Relaxed structures: Fd-3m Si(110) on C2/m SrBi2O4(100)

4 cells of Si(110) on 3 of SrBi2O4(100), with [1-10] along [011]; the film is strained by −2.2% and −3.8% in the plane and +1.9% along its normal. The learned potential PET-MAD placed the film on the substrate, for up to three pairs of terminations. DFT then relaxed up to 6 Å on each side of the interface, with the rest of the substrate held and the rest of the film rigid, and the same atoms of each slab alone.

The interface (Bi24H8O48Si96Sr12), relaxed in r2SCAN+rVV10:
188
Lattice="4.3374 6.0357 0 -8.6748 6.0357 0 0 0 56" pbc="T T F"
Bi -2.168 3.102 7.015
Bi 2.169 3.102 7.015
Bi -2.168 9.137 7.015
O -4.334 3.734 7.313
O 0.003 3.734 7.313
O -4.334 9.77 7.313
O -6.504 5.21 7.359
O -2.167 5.21 7.359
O 2.171 5.21 7.359
Bi -4.338 5.894 7.441
Bi -0.001 5.894 7.441
Bi -4.338 11.93 7.441
O -2.166 2.382 8.91
O -6.504 8.418 8.91
O -2.166 8.418 8.91
O -4.337 5.843 9.454
O 0.001 5.843 9.454
O -4.337 11.879 9.454
Sr -4.336 3.428 10.074
Sr 0.001 3.428 10.074
Sr -4.336 9.464 10.074
Sr -6.505 6.593 10.595
Sr -2.167 6.593 10.595
Sr 2.17 6.593 10.595
O -2.169 4.189 11.224
O 2.169 4.189 11.224
O -2.169 10.224 11.224
O 0 1.597 11.763
O -4.337 7.633 11.763
O 0 7.633 11.763
Bi -2.169 4.112 13.238
Bi 2.169 4.112 13.238
Bi -2.169 10.148 13.238
O -4.337 4.797 13.385
O 0 4.797 13.385
O -6.506 6.28 13.391
O -2.169 6.28 13.391
O 2.169 6.28 13.391
O -4.337 10.832 13.385
Bi 0 0.891 13.678
Bi -4.337 6.927 13.678
Bi 0 6.927 13.678
Bi -4.337 3.786 16.566
Bi 0 3.786 16.566
Bi -4.337 9.822 16.566
O -2.169 4.433 16.853
O 2.169 4.433 16.853
O -4.337 5.916 16.859
O 0 5.916 16.859
O -2.169 10.468 16.853
O -4.337 11.951 16.859
Bi -6.506 6.6 17.006
Bi -2.169 6.6 17.006
Bi 2.169 6.6 17.006
O -4.337 3.08 18.48
O 0 3.08 18.48
O -4.337 9.115 18.48
O -6.508 6.543 19.022
O -2.178 6.562 19.018
O 2.188 6.562 19.023
Sr -2.166 4.136 19.604
Sr -2.178 10.107 19.584
Sr 2.204 4.16 19.667
Sr 0.041 1.259 20.205
Sr -4.364 7.276 20.204
Sr -0.003 7.298 20.185
O -4.405 4.822 20.717
O -0.012 4.876 20.691
O -4.195 10.896 20.788
O -2.183 2.412 21.401
O -2.201 8.343 21.406
O -6.482 8.495 21.503
O 2.176 5.507 22.472
O -2.166 5.423 22.619
Bi -4.168 4.665 22.714
Bi 0.029 4.756 22.692
O 0.107 0.829 22.84
O -4.478 6.777 22.802
Bi -4.489 10.767 22.791
O -0.008 6.921 22.943
Bi 2.199 7.522 23.217
Bi -2.218 7.491 23.251
Bi -6.493 7.663 23.429
O -6.558 5.315 24.148
Si -5.915 4.962 25.596
Si 0.257 2.504 26.047
Si 2.497 5.499 25.974
Si -4.46 8.266 25.998
Si -3.979 5.968 26.181
Si -1.727 1.624 26.8
Si 0.48 4.695 26.766
Si -2.504 9.279 26.787
Si 1.107 1.592 28.098
Si -5.409 8.497 28.142
Si -3.22 11.278 28.115
Si -3.201 2.686 28.228
Si 3.133 4.791 28.19
Si -3.229 4.993 28.166
Si -1.021 5.708 28.221
Si -1.075 8.043 28.226
Si 0.094 2.496 30.093
Si -2.142 1.876 30.185
Si 0.017 4.844 30.172
Si -6.49 4.87 30.182
Si -4.282 5.605 30.172
Si 2.198 5.606 30.171
Si -4.34 7.908 30.155
Si -2.128 8.614 30.222
Si 1.097 1.85 32.136
Si -3.214 2.57 32.136
Si -3.241 4.867 32.136
Si 3.266 4.867 32.136
Si -7.551 5.587 32.136
Si -1.045 5.587 32.136
Si -1.072 7.885 32.136
Si -5.383 8.605 32.136
Si -2.156 1.85 34.094
Si 0.039 2.57 34.093
Si -6.494 4.867 34.094
Si 0.012 4.867 34.094
Si -4.298 5.587 34.093
Si 2.208 5.587 34.093
Si -4.325 7.885 34.094
Si -2.129 8.605 34.093
Si 1.097 1.85 36.051
Si -3.214 2.57 36.051
Si -3.241 4.867 36.051
Si 3.266 4.867 36.051
Si -7.551 5.587 36.051
Si -1.045 5.587 36.051
Si -1.072 7.885 36.051
Si -5.383 8.605 36.051
Si -2.156 1.85 38.008
Si 0.039 2.57 38.008
Si -6.494 4.867 38.008
Si 0.012 4.867 38.008
Si -4.298 5.587 38.008
Si 2.208 5.587 38.008
Si -4.325 7.885 38.008
Si -2.129 8.605 38.008
Si 1.097 1.85 39.966
Si -3.214 2.57 39.965
Si -3.241 4.867 39.966
Si 3.266 4.867 39.966
Si -7.551 5.587 39.965
Si -1.045 5.587 39.965
Si -1.072 7.885 39.966
Si -5.383 8.605 39.965
Si -2.156 1.85 41.923
Si 0.039 2.57 41.923
Si -6.494 4.867 41.923
Si 0.012 4.867 41.923
Si -4.298 5.587 41.923
Si 2.208 5.587 41.923
Si -4.325 7.885 41.923
Si -2.129 8.605 41.923
Si 1.1 1.853 43.873
Si -3.215 2.574 43.871
Si -3.238 4.87 43.873
Si 3.268 4.87 43.873
Si -7.552 5.592 43.871
Si -1.046 5.592 43.871
Si -1.069 7.888 43.873
Si -5.383 8.61 43.871
Si -2.159 1.86 45.825
Si 0.042 2.575 45.823
Si -6.496 4.878 45.825
Si 0.01 4.878 45.825
Si -4.296 5.593 45.823
Si 2.21 5.593 45.823
Si -4.328 7.896 45.825
Si -2.127 8.611 45.823
Si 1.101 1.861 47.777
Si -3.217 2.58 47.778
Si -3.237 4.878 47.777
Si 3.269 4.878 47.777
Si -7.554 5.598 47.778
Si -1.048 5.598 47.778
Si -1.068 7.896 47.777
Si -5.385 8.616 47.778
H -2.475 2.039 48.956
H 0.36 2.406 48.952
H -6.813 5.057 48.956
H -0.307 5.057 48.956
H -3.978 5.424 48.952
H 2.528 5.424 48.952
H -4.644 8.075 48.956
H -1.809 8.442 48.952

The strained slab of Fd-3m Si(110) alone (H8Si96), relaxed in r2SCAN+rVV10:
104
Lattice="4.3374 6.0357 0 -8.6748 6.0357 0 0 0 36" pbc="T T F"
Si 0.225 2.215 6.479
Si -6.6 5.202 6.477
Si 2.394 5.233 6.479
Si -4.432 8.22 6.476
Si -1.776 1.343 7.289
Si 0.393 4.36 7.289
Si -4.599 6.076 7.287
Si -2.431 9.093 7.287
Si 1.105 1.871 8.688
Si -3.172 2.548 8.732
Si -3.206 4.869 8.732
Si 3.274 4.889 8.688
Si -7.484 5.535 8.688
Si -1.003 5.566 8.732
Si -1.037 7.886 8.732
Si -5.315 8.553 8.687
Si -2.12 1.846 10.722
Si 0.086 2.556 10.694
Si -6.463 4.857 10.693
Si 0.049 4.864 10.722
Si -4.257 5.567 10.723
Si 2.255 5.573 10.694
Si -4.294 7.875 10.693
Si -2.088 8.585 10.723
Si 1.137 1.838 12.675
Si -3.174 2.558 12.675
Si -3.201 4.856 12.675
Si 3.305 4.856 12.675
Si -7.511 5.575 12.675
Si -1.005 5.575 12.675
Si -1.032 7.873 12.675
Si -5.343 8.593 12.675
Si -2.116 1.838 14.632
Si 0.079 2.558 14.632
Si -6.454 4.856 14.632
Si 0.052 4.856 14.632
Si -4.258 5.575 14.632
Si 2.248 5.575 14.632
Si -4.285 7.873 14.632
Si -2.09 8.593 14.632
Si 1.137 1.838 16.59
Si -3.174 2.558 16.589
Si -3.201 4.856 16.59
Si 3.305 4.856 16.59
Si -7.511 5.575 16.589
Si -1.005 5.575 16.589
Si -1.032 7.873 16.59
Si -5.343 8.593 16.589
Si -2.116 1.838 18.547
Si 0.079 2.558 18.547
Si -6.454 4.856 18.547
Si 0.052 4.856 18.547
Si -4.258 5.575 18.547
Si 2.248 5.575 18.547
Si -4.285 7.873 18.547
Si -2.09 8.593 18.547
Si 1.137 1.838 20.504
Si -3.174 2.558 20.504
Si -3.201 4.856 20.504
Si 3.305 4.856 20.504
Si -7.511 5.575 20.504
Si -1.005 5.575 20.504
Si -1.032 7.873 20.504
Si -5.343 8.593 20.504
Si -2.116 1.838 22.462
Si 0.079 2.558 22.462
Si -6.454 4.856 22.462
Si 0.052 4.856 22.462
Si -4.258 5.575 22.462
Si 2.248 5.575 22.462
Si -4.285 7.873 22.462
Si -2.09 8.593 22.462
Si 1.139 1.841 24.412
Si -3.175 2.562 24.41
Si -3.198 4.858 24.412
Si 3.308 4.858 24.412
Si -7.512 5.58 24.41
Si -1.006 5.58 24.41
Si -1.029 7.876 24.412
Si -5.344 8.598 24.41
Si -2.119 1.848 26.364
Si 0.081 2.564 26.362
Si -6.457 4.866 26.364
Si 0.049 4.866 26.364
Si -4.256 5.581 26.362
Si 2.25 5.581 26.362
Si -4.288 7.884 26.364
Si -2.087 8.599 26.362
Si 1.14 1.849 28.315
Si -3.177 2.568 28.316
Si -3.197 4.866 28.315
Si 3.309 4.866 28.315
Si -7.514 5.586 28.316
Si -1.008 5.586 28.316
Si -1.028 7.884 28.315
Si -5.346 8.604 28.316
H -2.436 2.027 29.495
H 0.399 2.394 29.491
H -6.773 5.045 29.495
H -0.267 5.045 29.495
H -3.938 5.412 29.491
H 2.568 5.412 29.491
H -4.604 8.063 29.495
H -1.77 8.43 29.491
